Relaxed structures from a DFT study of these cases:
- (dimethylamino)trimethylsilane adsorbed on amorphous Al2O3 with 7.2 F per nm²
- the reaction F* + SiMe3(NMe2) → NMe2* + SiMe3F (SiMe3(NMe2) = (dimethylamino)trimethylsilane) on amorphous Al2O3 with 7.2 F per nm²
- the reaction SiMe3(NMe2) → SiMe3* + NMe2* (SiMe3(NMe2) = (dimethylamino)trimethylsilane) on amorphous Al2O3 with 7.2 F per nm²

They can include metastable forms and reference structures, such as a clean host or a free molecule. Learned potentials proposed many of the starting structures, and made any amorphous part.

A slab (Al36C5F8H21NO53Si), relaxed in r2SCAN+rVV10 with the first 52 atoms held:
125
Lattice="10.3634 0 0 -0.0736 10.699 0 0 0 32.5" pbc="T T F"
H 0.559 4.656 6
H 9.607 0.713 6.198
H 5.632 10.403 6.731
O 0.467 5.129 6.828
O 9.748 10.666 6.761
H 9.216 6.821 7.071
O 5.081 10.394 7.52
H 5.85 3.325 7.611
H 1.074 0.032 7.696
O 8.667 6.339 7.703
O 9.895 2.857 7.856
O 7.309 9.059 7.923
O 7.394 1.112 8.008
O 5.21 2.731 8.013
O 2.407 3.369 8.13
Al 9.449 4.684 8.081
Al 1.776 5.05 8.104
O 2.843 6.349 8.106
Al 8.641 10.293 8.097
O 1.708 0.529 8.281
Al 1.059 2.227 8.485
Al 5.694 1.061 8.626
O 7.882 4.029 8.639
O 9.609 8.793 8.656
Al 8.473 2.212 8.85
Al 5.698 9.097 8.78
Al 8.071 7.672 8.858
O 3.776 9.044 9.201
Al 3.864 3.176 9.336
O 0.419 4.942 9.326
O 9.387 0.712 9.424
Al 3.141 7.388 9.432
O 4.031 1.361 9.509
O 6.329 7.542 9.528
Al 2.936 10.63 9.5
O 5.972 10.427 9.972
Al 6.879 4.149 10.114
O 0.801 2.328 10.245
O 5.134 4.168 10.174
Al 10.305 8.272 10.16
O 1.593 7.613 10.329
O 9.011 7.104 10.36
O 7.605 2.534 10.503
O 2.728 4.054 10.619
Al 0.226 0.58 10.739
O 4.096 6.629 10.674
Al 0.954 4.024 10.782
O 1.936 10.629 10.955
O 7.274 5.504 11.122
Al 5.875 6.843 11.183
O 9.971 9.604 11.252
Al 4.009 4.947 11.604
Al 8.882 5.932 11.69
Al 5.891 10.096 11.688
O 10.065 4.586 11.883
Al 1.997 7.242 12.043
Al 8.125 1.857 12.051
O 9.802 1.272 12.23
O 6.334 8.374 12.224
O 7.002 0.579 12.475
O 2.482 5.622 12.531
O 5.22 5.71 12.647
O 0.327 7.452 12.659
Al 2.598 10.44 12.685
O 4.456 10.568 12.661
Al 10.084 9.142 12.906
O 2.777 8.539 12.98
O 8.031 3.249 13.127
O 2.286 1.446 13.325
O 5.212 2.516 13.344
O 8.626 5.937 13.471
O 0.903 10.193 13.593
Al 9.501 4.316 13.723
Al 0.439 1.211 13.751
Al 5.742 0.707 13.938
F 0.361 3.007 13.975
Al 7.059 8.461 13.967
O 8.843 8.531 13.955
Al 3.601 2.333 14.071
Al 6.64 3.191 14.239
Al 2.245 5.216 14.269
Al 9.932 6.946 14.319
Al 5.149 5.967 14.374
O 0.535 5.429 14.481
O 3.164 3.856 14.647
Al 2.747 8.134 14.717
O 6.604 9.991 14.67
O 3.465 6.516 14.83
O 6.477 7.061 14.88
F 4.256 1.018 15.063
O 9.507 1.154 15.061
O 6.819 1.681 15.101
O 6.126 4.652 15.065
F 1.053 7.87 15.154
O 8.664 4.1 15.424
Al 7.91 0.373 15.627
Al 7.575 5.629 15.622
F 3.434 9.255 15.694
F 9.01 6.725 15.847
Al 9.414 2.635 16.128
F 0.502 2.999 16.842
H 4.654 3.474 16.817
F 8.192 9.948 16.808
H 4.403 6.816 17.041
F 8.319 1.872 17.194
H 6.62 7.812 17.378
H 6.157 2.813 17.471
N 7.251 5.778 17.614
C 5.281 3.419 17.706
H 9.337 5.346 17.795
H 8.316 7.622 17.799
C 4.351 6.356 18.027
C 7.318 7.236 17.981
H 3.379 5.862 18.103
H 8.261 4.012 18.269
C 8.401 5.094 18.292
Si 5.691 5.106 18.353
H 4.716 2.89 18.479
H 4.378 7.166 18.758
H 7.079 7.368 19.039
H 8.46 5.414 19.333
C 5.966 4.986 20.197
H 6.622 4.157 20.467
H 4.991 4.786 20.653
H 6.352 5.897 20.656

A slab (Al36C5F8H21NO53Si), relaxed in r2SCAN+rVV10 with the first 52 atoms held:
125
Lattice="10.3634 0 0 -0.0736 10.699 0 0 0 32.5" pbc="T T F"
H 0.559 4.656 6
H 9.607 0.713 6.198
H 5.632 10.403 6.731
O 0.467 5.129 6.828
O 9.748 10.666 6.761
H 9.216 6.821 7.071
O 5.081 10.394 7.52
H 5.85 3.325 7.611
H 1.074 0.032 7.696
O 8.667 6.339 7.703
O 9.895 2.857 7.856
O 7.309 9.059 7.923
O 7.394 1.112 8.008
O 5.21 2.731 8.013
O 2.407 3.369 8.13
Al 9.449 4.684 8.081
Al 1.776 5.05 8.104
O 2.843 6.349 8.106
Al 8.641 10.293 8.097
O 1.708 0.529 8.281
Al 1.059 2.227 8.485
Al 5.694 1.061 8.626
O 7.882 4.029 8.639
O 9.609 8.793 8.656
Al 8.473 2.212 8.85
Al 5.698 9.097 8.78
Al 8.071 7.672 8.858
O 3.776 9.044 9.201
Al 3.864 3.176 9.336
O 0.419 4.942 9.326
O 9.387 0.712 9.424
Al 3.141 7.388 9.432
O 4.031 1.361 9.509
O 6.329 7.542 9.528
Al 2.936 10.63 9.5
O 5.972 10.427 9.972
Al 6.879 4.149 10.114
O 0.801 2.328 10.245
O 5.134 4.168 10.174
Al 10.305 8.272 10.16
O 1.593 7.613 10.329
O 9.011 7.104 10.36
O 7.605 2.534 10.503
O 2.728 4.054 10.619
Al 0.226 0.58 10.739
O 4.096 6.629 10.674
Al 0.954 4.024 10.782
O 1.936 10.629 10.955
O 7.274 5.504 11.122
Al 5.875 6.843 11.183
O 9.971 9.604 11.252
Al 4.009 4.947 11.604
Al 8.881 5.933 11.689
Al 5.897 10.1 11.686
O 10.064 4.594 11.879
Al 2 7.249 12.045
Al 8.13 1.859 12.05
O 9.802 1.263 12.228
O 6.341 8.372 12.206
O 7.008 0.581 12.478
O 2.486 5.633 12.534
O 5.221 5.705 12.644
O 0.332 7.46 12.666
Al 2.601 10.441 12.688
O 4.46 10.563 12.658
Al 10.089 9.148 12.907
O 2.784 8.539 12.99
O 8.038 3.243 13.138
O 2.298 1.446 13.33
O 5.23 2.491 13.36
O 8.641 5.943 13.476
O 0.906 10.198 13.595
Al 9.513 4.318 13.722
Al 0.445 1.217 13.751
Al 5.73 0.703 13.938
F 0.371 3.012 13.902
Al 7.063 8.434 13.934
O 8.848 8.546 13.965
Al 3.609 2.332 14.081
Al 6.655 3.168 14.256
Al 2.259 5.224 14.272
Al 9.945 6.951 14.328
Al 5.156 5.94 14.376
O 0.549 5.435 14.491
O 3.218 3.883 14.607
O 6.598 9.965 14.63
Al 2.765 8.132 14.728
O 6.496 7.039 14.839
O 3.482 6.516 14.857
O 9.484 1.149 15.045
F 4.256 1.009 15.07
O 6.825 1.664 15.137
O 6.151 4.636 15.064
F 1.064 7.875 15.163
O 8.714 4.108 15.432
Al 7.91 0.324 15.526
Al 7.601 5.623 15.619
F 3.44 9.262 15.702
F 9.006 6.75 15.862
Al 9.481 2.636 16.132
F 0.722 2.849 16.53
F 8.119 10.062 16.848
H 5.209 6.664 17.173
H 5.588 4.305 17.319
F 8.503 2.091 17.379
H -0.017 5.125 17.446
H 6.536 7.828 17.358
N 7.105 5.775 17.576
C 6.12 6.894 17.729
H 9.324 8.235 17.788
H 7.11 3.671 17.959
C 6.416 4.51 17.995
C 9.908 4.981 18.434
H 9.656 3.927 18.56
Si 8.48 6.102 18.789
H 5.844 7.009 18.781
C 8.973 7.885 18.756
H 6.023 4.617 19.006
H 8.178 8.562 19.069
H 0.325 5.201 19.169
H 9.793 7.995 19.472
C 7.82 5.702 20.493
H 7.688 4.632 20.659
H 6.882 6.206 20.736
H 8.563 6.054 21.214

A slab (Al36C5F8H21NO53Si), relaxed in r2SCAN+rVV10 with the first 52 atoms held:
125
Lattice="10.3634 0 0 -0.0736 10.699 0 0 0 32.5" pbc="T T F"
H 0.559 4.656 6
H 9.607 0.713 6.198
H 5.632 10.403 6.731
O 0.467 5.129 6.828
O 9.748 10.666 6.761
H 9.216 6.821 7.071
O 5.081 10.394 7.52
H 5.85 3.325 7.611
H 1.074 0.032 7.696
O 8.667 6.339 7.703
O 9.895 2.857 7.856
O 7.309 9.059 7.923
O 7.394 1.112 8.008
O 5.21 2.731 8.013
O 2.407 3.369 8.13
Al 9.449 4.684 8.081
Al 1.776 5.05 8.104
O 2.843 6.349 8.106
Al 8.641 10.293 8.097
O 1.708 0.529 8.281
Al 1.059 2.227 8.485
Al 5.694 1.061 8.626
O 7.882 4.029 8.639
O 9.609 8.793 8.656
Al 8.473 2.212 8.85
Al 5.698 9.097 8.78
Al 8.071 7.672 8.858
O 3.776 9.044 9.201
Al 3.864 3.176 9.336
O 0.419 4.942 9.326
O 9.387 0.712 9.424
Al 3.141 7.388 9.432
O 4.031 1.361 9.509
O 6.329 7.542 9.528
Al 2.936 10.63 9.5
O 5.972 10.427 9.972
Al 6.879 4.149 10.114
O 0.801 2.328 10.245
O 5.134 4.168 10.174
Al 10.305 8.272 10.16
O 1.593 7.613 10.329
O 9.011 7.104 10.36
O 7.605 2.534 10.503
O 2.728 4.054 10.619
Al 0.226 0.58 10.739
O 4.096 6.629 10.674
Al 0.954 4.024 10.782
O 1.936 10.629 10.955
O 7.274 5.504 11.122
Al 5.875 6.843 11.183
O 9.971 9.604 11.252
Al 4.009 4.947 11.604
Al 8.882 5.935 11.694
Al 5.892 10.093 11.685
O 10.069 4.591 11.887
Al 8.126 1.855 12.047
Al 1.993 7.24 12.045
O 9.803 1.275 12.224
O 6.335 8.374 12.223
O 6.997 0.582 12.469
O 2.487 5.626 12.542
O 5.216 5.717 12.648
O 0.322 7.449 12.662
Al 2.595 10.437 12.685
O 4.453 10.563 12.654
Al 10.082 9.138 12.906
O 2.775 8.533 12.982
O 8.03 3.253 13.116
O 2.282 1.448 13.317
O 5.189 2.525 13.308
O 8.628 5.936 13.48
O 0.902 10.191 13.588
Al 0.44 1.21 13.74
Al 9.507 4.317 13.722
Al 5.726 0.708 13.922
F 0.365 3.009 13.977
Al 7.06 8.464 13.967
O 8.843 8.531 13.96
Al 3.59 2.344 14.062
Al 6.616 3.196 14.195
Al 2.247 5.225 14.282
Al 9.925 6.949 14.336
Al 5.152 5.975 14.378
O 0.536 5.436 14.492
O 3.159 3.861 14.653
Al 2.742 8.139 14.721
O 6.586 9.995 14.662
O 3.471 6.525 14.862
O 6.492 7.055 14.874
O 9.498 1.151 15.031
O 6.131 4.649 15.041
F 4.252 1.032 15.05
O 6.796 1.695 15.071
F 1.046 7.872 15.161
O 8.682 4.096 15.419
Al 7.894 0.4 15.618
Al 7.583 5.614 15.621
F 3.383 9.309 15.67
F 8.989 6.731 15.878
Al 9.412 2.62 16.105
H 6.003 8.655 16.797
F 8.184 9.93 16.754
F 0.482 2.945 16.868
F 8.286 1.815 17.128
H 6.241 3.667 17.355
H 4.76 7.539 17.38
H 5.147 5.047 17.53
N 7.227 5.539 17.623
C 5.629 8.133 17.674
C 6.081 4.608 17.881
H 9.346 5.369 17.901
H 9.135 8.059 17.926
H 8.43 3.853 18.103
C 8.43 4.926 18.281
H 5.267 8.891 18.376
Si 6.909 7.125 18.55
C 8.541 7.957 18.831
H 6 4.402 18.949
H 8.347 8.973 19.182
H 8.386 5.065 19.364
H 9.123 7.439 19.596
H 5.17 6.294 20.153
C 6.2 6.647 20.216
H 6.783 5.906 20.766
H 6.191 7.557 20.823

A slab (Al36C5F8H21NO53Si), relaxed in r2SCAN+rVV10 with the first 52 atoms held:
125
Lattice="10.3634 0 0 -0.0736 10.699 0 0 0 32.5" pbc="T T F"
H 0.559 4.656 6
H 9.607 0.713 6.198
H 5.632 10.403 6.731
O 0.467 5.129 6.828
O 9.748 10.666 6.761
H 9.216 6.821 7.071
O 5.081 10.394 7.52
H 5.85 3.325 7.611
H 1.074 0.032 7.696
O 8.667 6.339 7.703
O 9.895 2.857 7.856
O 7.309 9.059 7.923
O 7.394 1.112 8.008
O 5.21 2.731 8.013
O 2.407 3.369 8.13
Al 9.449 4.684 8.081
Al 1.776 5.05 8.104
O 2.843 6.349 8.106
Al 8.641 10.293 8.097
O 1.708 0.529 8.281
Al 1.059 2.227 8.485
Al 5.694 1.061 8.626
O 7.882 4.029 8.639
O 9.609 8.793 8.656
Al 8.473 2.212 8.85
Al 5.698 9.097 8.78
Al 8.071 7.672 8.858
O 3.776 9.044 9.201
Al 3.864 3.176 9.336
O 0.419 4.942 9.326
O 9.387 0.712 9.424
Al 3.141 7.388 9.432
O 4.031 1.361 9.509
O 6.329 7.542 9.528
Al 2.936 10.63 9.5
O 5.972 10.427 9.972
Al 6.879 4.149 10.114
O 0.801 2.328 10.245
O 5.134 4.168 10.174
Al 10.305 8.272 10.16
O 1.593 7.613 10.329
O 9.011 7.104 10.36
O 7.605 2.534 10.503
O 2.728 4.054 10.619
Al 0.226 0.58 10.739
O 4.096 6.629 10.674
Al 0.954 4.024 10.782
O 1.936 10.629 10.955
O 7.274 5.504 11.122
Al 5.875 6.843 11.183
O 9.971 9.604 11.252
Al 4.009 4.947 11.604
Al 8.881 5.933 11.69
Al 5.898 10.1 11.686
O 10.065 4.595 11.879
Al 2 7.25 12.045
Al 8.131 1.859 12.05
O 9.803 1.263 12.228
O 6.341 8.372 12.207
O 7.009 0.581 12.479
O 2.486 5.633 12.534
O 5.221 5.705 12.644
O 0.332 7.46 12.667
Al 2.602 10.441 12.688
O 4.461 10.564 12.658
Al 10.089 9.148 12.907
O 2.784 8.539 12.99
O 8.039 3.243 13.138
O 2.3 1.446 13.33
O 5.232 2.489 13.362
O 8.641 5.943 13.477
O 0.906 10.199 13.595
Al 9.514 4.318 13.722
Al 0.447 1.218 13.751
Al 5.731 0.701 13.939
F 0.373 3.012 13.901
Al 7.063 8.433 13.934
O 8.849 8.546 13.965
Al 3.611 2.332 14.082
Al 6.657 3.167 14.257
Al 2.259 5.225 14.272
Al 9.945 6.952 14.329
Al 5.156 5.939 14.376
O 0.55 5.436 14.492
O 3.221 3.884 14.604
O 6.599 9.964 14.631
Al 2.766 8.133 14.728
O 6.496 7.038 14.84
O 3.482 6.516 14.858
O 9.487 1.149 15.045
F 4.258 1.009 15.071
O 6.828 1.662 15.138
O 6.152 4.635 15.064
F 1.065 7.877 15.163
O 8.715 4.106 15.432
Al 7.913 0.322 15.522
Al 7.602 5.621 15.619
F 3.441 9.264 15.7
F 9.004 6.75 15.864
Al 9.485 2.636 16.134
F 0.729 2.846 16.524
F 8.128 10.06 16.843
H 5.209 6.659 17.175
H 5.581 4.3 17.312
F 8.513 2.095 17.387
H -0.018 5.138 17.431
H 6.537 7.82 17.368
N 7.103 5.765 17.577
C 6.119 6.884 17.734
H 9.241 8.26 17.81
H 7.102 3.658 17.947
C 6.41 4.499 17.989
C 9.919 4.99 18.423
H 9.684 3.933 18.553
Si 8.476 6.087 18.793
H 5.841 6.994 18.786
C 8.941 7.878 18.782
H 6.018 4.601 19.001
H 8.147 8.53 19.149
H 0.34 5.224 19.15
H 9.79 7.986 19.463
C 7.826 5.654 20.491
H 7.698 4.581 20.636
H 6.89 6.152 20.749
H 8.574 5.994 21.214

A slab (Al36C5F8H21NO53Si), relaxed in r2SCAN+rVV10 with the first 52 atoms held:
125
Lattice="10.3634 0 0 -0.0736 10.699 0 0 0 32.5" pbc="T T F"
H 0.559 4.656 6
H 9.607 0.713 6.198
H 5.632 10.403 6.731
O 0.467 5.129 6.828
O 9.748 10.666 6.761
H 9.216 6.821 7.071
O 5.081 10.394 7.52
H 5.85 3.325 7.611
H 1.074 0.032 7.696
O 8.667 6.339 7.703
O 9.895 2.857 7.856
O 7.309 9.059 7.923
O 7.394 1.112 8.008
O 5.21 2.731 8.013
O 2.407 3.369 8.13
Al 9.449 4.684 8.081
Al 1.776 5.05 8.104
O 2.843 6.349 8.106
Al 8.641 10.293 8.097
O 1.708 0.529 8.281
Al 1.059 2.227 8.485
Al 5.694 1.061 8.626
O 7.882 4.029 8.639
O 9.609 8.793 8.656
Al 8.473 2.212 8.85
Al 5.698 9.097 8.78
Al 8.071 7.672 8.858
O 3.776 9.044 9.201
Al 3.864 3.176 9.336
O 0.419 4.942 9.326
O 9.387 0.712 9.424
Al 3.141 7.388 9.432
O 4.031 1.361 9.509
O 6.329 7.542 9.528
Al 2.936 10.63 9.5
O 5.972 10.427 9.972
Al 6.879 4.149 10.114
O 0.801 2.328 10.245
O 5.134 4.168 10.174
Al 10.305 8.272 10.16
O 1.593 7.613 10.329
O 9.011 7.104 10.36
O 7.605 2.534 10.503
O 2.728 4.054 10.619
Al 0.226 0.58 10.739
O 4.096 6.629 10.674
Al 0.954 4.024 10.782
O 1.936 10.629 10.955
O 7.274 5.504 11.122
Al 5.875 6.843 11.183
O 9.971 9.604 11.252
Al 4.009 4.947 11.604
Al 8.881 5.933 11.69
Al 5.898 10.099 11.686
O 10.064 4.595 11.879
Al 8.13 1.859 12.05
Al 2 7.249 12.045
O 9.803 1.263 12.228
O 6.341 8.372 12.207
O 7.008 0.581 12.478
O 2.486 5.633 12.534
O 5.221 5.705 12.644
O 0.332 7.46 12.667
Al 2.601 10.44 12.688
O 4.46 10.563 12.658
Al 10.089 9.147 12.907
O 2.784 8.539 12.99
O 8.038 3.243 13.138
O 2.298 1.446 13.329
O 5.23 2.491 13.358
O 8.641 5.943 13.477
O 0.907 10.198 13.595
Al 0.446 1.217 13.75
Al 9.514 4.318 13.721
Al 5.73 0.703 13.937
F 0.371 3.012 13.902
Al 7.063 8.434 13.935
O 8.848 8.546 13.965
Al 3.609 2.333 14.08
Al 6.654 3.168 14.254
Al 2.26 5.225 14.272
Al 9.945 6.952 14.329
Al 5.157 5.94 14.376
O 0.55 5.436 14.491
O 3.219 3.884 14.606
O 6.598 9.965 14.631
Al 2.765 8.133 14.728
O 6.496 7.039 14.841
O 3.482 6.516 14.858
O 9.485 1.149 15.042
F 4.257 1.01 15.069
O 6.825 1.664 15.136
O 6.152 4.635 15.062
F 1.065 7.875 15.163
O 8.717 4.107 15.431
Al 7.911 0.325 15.525
Al 7.603 5.62 15.619
F 3.44 9.265 15.7
F 9.005 6.75 15.863
Al 9.485 2.635 16.128
F 0.727 2.842 16.526
F 8.124 10.061 16.846
H 5.211 6.653 17.183
H 5.59 4.292 17.311
F 8.506 2.09 17.375
H -0.009 5.135 17.424
H 6.538 7.816 17.376
N 7.107 5.761 17.576
C 6.122 6.878 17.74
H 9.214 8.263 17.797
H 7.113 3.654 17.945
C 6.418 4.492 17.988
C 9.927 4.984 18.415
H 9.692 3.925 18.541
Si 8.485 6.081 18.789
H 5.848 6.984 18.794
C 8.95 7.872 18.776
H 6.027 4.592 19
H 0.346 5.215 19.145
H 8.168 8.517 19.178
H 9.823 7.977 19.428
C 7.839 5.647 20.489
H 7.72 4.573 20.638
H 6.898 6.137 20.744
H 8.582 5.996 21.212

A slab (Al36C5F8H21NO53Si), relaxed in r2SCAN+rVV10 with the first 52 atoms held:
125
Lattice="10.3634 0 0 -0.0736 10.699 0 0 0 32.5" pbc="T T F"
H 0.559 4.656 6
H 9.607 0.713 6.198
H 5.632 10.403 6.731
O 0.467 5.129 6.828
O 9.748 10.666 6.761
H 9.216 6.821 7.071
O 5.081 10.394 7.52
H 5.85 3.325 7.611
H 1.074 0.032 7.696
O 8.667 6.339 7.703
O 9.895 2.857 7.856
O 7.309 9.059 7.923
O 7.394 1.112 8.008
O 5.21 2.731 8.013
O 2.407 3.369 8.13
Al 9.449 4.684 8.081
Al 1.776 5.05 8.104
O 2.843 6.349 8.106
Al 8.641 10.293 8.097
O 1.708 0.529 8.281
Al 1.059 2.227 8.485
Al 5.694 1.061 8.626
O 7.882 4.029 8.639
O 9.609 8.793 8.656
Al 8.473 2.212 8.85
Al 5.698 9.097 8.78
Al 8.071 7.672 8.858
O 3.776 9.044 9.201
Al 3.864 3.176 9.336
O 0.419 4.942 9.326
O 9.387 0.712 9.424
Al 3.141 7.388 9.432
O 4.031 1.361 9.509
O 6.329 7.542 9.528
Al 2.936 10.63 9.5
O 5.972 10.427 9.972
Al 6.879 4.149 10.114
O 0.801 2.328 10.245
O 5.134 4.168 10.174
Al 10.305 8.272 10.16
O 1.593 7.613 10.329
O 9.011 7.104 10.36
O 7.605 2.534 10.503
O 2.728 4.054 10.619
Al 0.226 0.58 10.739
O 4.096 6.629 10.674
Al 0.954 4.024 10.782
O 1.936 10.629 10.955
O 7.274 5.504 11.122
Al 5.875 6.843 11.183
O 9.971 9.604 11.252
Al 4.009 4.947 11.604
Al 8.883 5.93 11.692
Al 5.889 10.098 11.684
O 10.07 4.586 11.89
Al 2 7.244 12.046
Al 8.124 1.86 12.055
O 9.802 1.278 12.225
O 6.329 8.378 12.214
O 6.996 0.583 12.472
O 2.487 5.627 12.542
O 5.22 5.703 12.646
O 0.328 7.452 12.66
Al 2.595 10.44 12.686
O 4.452 10.567 12.656
Al 10.086 9.144 12.903
O 2.781 8.535 12.99
O 8.033 3.251 13.14
O 2.279 1.451 13.318
O 5.192 2.526 13.324
O 8.631 5.929 13.478
O 0.904 10.194 13.589
Al 0.437 1.211 13.744
Al 9.508 4.317 13.734
Al 5.729 0.704 13.93
O 8.836 8.536 13.935
F 0.363 3.009 13.995
Al 7.055 8.469 13.955
Al 3.589 2.341 14.068
Al 6.615 3.19 14.221
Al 2.248 5.225 14.282
Al 9.929 6.957 14.32
Al 5.151 5.959 14.373
O 0.535 5.44 14.497
O 3.155 3.858 14.657
Al 2.755 8.133 14.729
O 6.585 9.99 14.668
O 6.484 7.051 14.833
O 3.475 6.514 14.86
O 9.496 1.146 15.035
F 4.246 1.022 15.053
O 6.801 1.682 15.079
O 6.134 4.647 15.07
F 1.054 7.877 15.155
O 8.686 4.109 15.459
Al 7.895 0.375 15.632
Al 7.59 5.634 15.612
F 3.426 9.266 15.701
F 8.969 6.78 15.832
Al 9.39 2.605 16.117
F 8.226 9.885 16.743
F 0.446 2.923 16.911
F 8.265 1.765 17.12
H 5.795 7.396 17.08
H 0.175 5.414 17.311
H 5.176 5.134 17.402
H 7.407 7.979 17.498
N 7.172 5.844 17.588
C 6.641 7.245 17.749
H 6.36 3.879 17.792
H -0.036 7.094 17.858
C 6.072 4.911 17.982
C 10.243 6.046 18.148
H 8.556 3.093 18.749
Si 8.567 5.63 18.826
H 6.303 7.4 18.773
H 5.831 5.031 19.042
H 0.582 5.861 18.967
C 8.535 3.891 19.486
H 8.305 7.814 20.029
H 7.67 3.722 20.131
H 9.431 3.777 20.103
C 8.217 6.755 20.274
H 7.241 6.585 20.733
H 8.971 6.529 21.034

A slab (Al36C2F7H12NO53), relaxed in r2SCAN+rVV10 with the first 52 atoms held:
111
Lattice="10.3634 0 0 -0.0736 10.699 0 0 0 32.5" pbc="T T F"
H 0.559 4.656 6
H 9.607 0.713 6.199
H 5.632 10.403 6.731
O 0.467 5.129 6.829
O 9.748 10.666 6.761
H 9.216 6.821 7.071
O 5.081 10.394 7.52
H 5.85 3.325 7.611
H 1.074 0.032 7.696
O 8.667 6.339 7.703
O 9.895 2.857 7.856
O 7.309 9.059 7.923
O 7.394 1.112 8.008
O 5.21 2.731 8.013
O 2.407 3.369 8.13
Al 9.449 4.684 8.081
Al 1.776 5.05 8.104
O 2.843 6.349 8.106
Al 8.641 10.293 8.097
O 1.708 0.529 8.281
Al 1.059 2.227 8.485
Al 5.694 1.061 8.626
O 7.882 4.029 8.639
O 9.609 8.793 8.656
Al 8.473 2.212 8.85
Al 5.698 9.097 8.78
Al 8.071 7.672 8.858
O 3.776 9.044 9.201
Al 3.864 3.176 9.336
O 0.419 4.942 9.326
O 9.387 0.712 9.424
Al 3.141 7.388 9.432
O 4.031 1.361 9.509
O 6.329 7.542 9.528
Al 2.936 10.63 9.5
O 5.972 10.427 9.972
Al 6.879 4.149 10.114
O 0.801 2.328 10.245
O 5.134 4.168 10.174
Al 10.305 8.272 10.16
O 1.593 7.613 10.329
O 9.011 7.104 10.36
O 7.605 2.534 10.503
O 2.728 4.054 10.619
Al 0.226 0.58 10.739
O 4.096 6.629 10.674
Al 0.954 4.024 10.781
O 1.936 10.629 10.955
O 7.274 5.504 11.122
Al 5.875 6.843 11.183
O 9.971 9.604 11.252
Al 4.009 4.947 11.604
Al 8.863 5.958 11.686
Al 5.937 10.068 11.668
O 10.038 4.671 11.816
Al 8.169 1.808 12.032
Al 1.985 7.261 12.044
O 9.844 1.244 12.246
O 6.372 8.368 12.215
O 7.088 0.489 12.5
O 2.471 5.646 12.514
O 5.214 5.704 12.647
O 4.522 10.538 12.642
O 0.327 7.486 12.701
Al 2.66 10.421 12.666
Al 10.096 9.215 12.937
O 2.807 8.53 12.975
O 8.126 3.197 13.104
O 2.481 1.451 13.235
O 5.367 2.484 13.302
F 0.743 3.194 13.346
O 8.643 5.901 13.508
O 0.976 10.248 13.56
Al 0.684 1.35 13.669
Al 9.642 4.218 13.653
Al 5.796 0.689 13.889
Al 3.746 2.366 14.004
Al 7.052 8.498 13.97
O 8.847 8.546 13.981
Al 2.269 5.214 14.235
Al 6.775 3.145 14.27
Al 5.105 5.895 14.388
Al 9.989 6.965 14.359
O 3.362 3.942 14.5
O 0.556 5.408 14.501
Al 2.76 8.148 14.719
O 6.487 7.025 14.765
O 6.476 9.94 14.787
O 3.456 6.526 14.859
F 4.323 1.059 15.043
O 6.205 4.634 15.028
O 6.826 1.638 15.135
O 10.242 1.686 15.131
Al 7.706 5.638 15.102
F 1.056 7.879 15.176
O 8.677 4.048 15.34
F 3.399 9.336 15.644
F 8.945 6.686 15.859
Al 7.198 0.288 16.194
Al 9.459 2.682 16.26
H 5.507 8.667 16.68
F 8.407 1.436 16.988
F 10.239 3.343 17.558
N 6.81 10.013 17.64
C 5.956 8.838 17.653
H 6.525 7.94 17.943
H 5.141 8.953 18.381
H 8.054 0.431 19
C 7.323 10.265 18.976
H 7.887 9.398 19.344
H 6.501 10.44 19.683
